Relaxed structures from a DFT study of a free-standing 1.29 nm thick (100) film of NiAl (Pm-3m); 9 atomic layers, both faces Al-terminated

They can include metastable forms, forms that only their symmetry keeps from distorting, and reference structures, such as a clean host or a free molecule. Many lattices were held, and may come from another functional.

A film (5 Al and 4 Ni atoms), relaxed in PBEsol:
9
Lattice="2.8616 0 0 0 2.8616 0 0 0 26.4" pbc="T T F"
Al 1.431 1.431 7.52
Ni 0 0 8.854
Al 1.431 1.431 10.337
Ni 0 0 11.789
Al 1.431 1.431 13.2
Ni 0 0 14.611
Al 1.431 1.431 16.063
Ni 0 0 17.546
Al 1.431 1.431 18.88

A film (5 Al and 4 Ni atoms), relaxed in r2SCAN:
9
Lattice="2.8616 0 0 0 2.8616 0 0 0 26.4" pbc="T T F"
Al 1.431 1.431 7.523
Ni 0 0 8.849
Al 1.431 1.431 10.338
Ni 0 0 11.788
Al 1.431 1.431 13.2
Ni 0 0 14.612
Al 1.431 1.431 16.062
Ni 0 0 17.551
Al 1.431 1.431 18.877
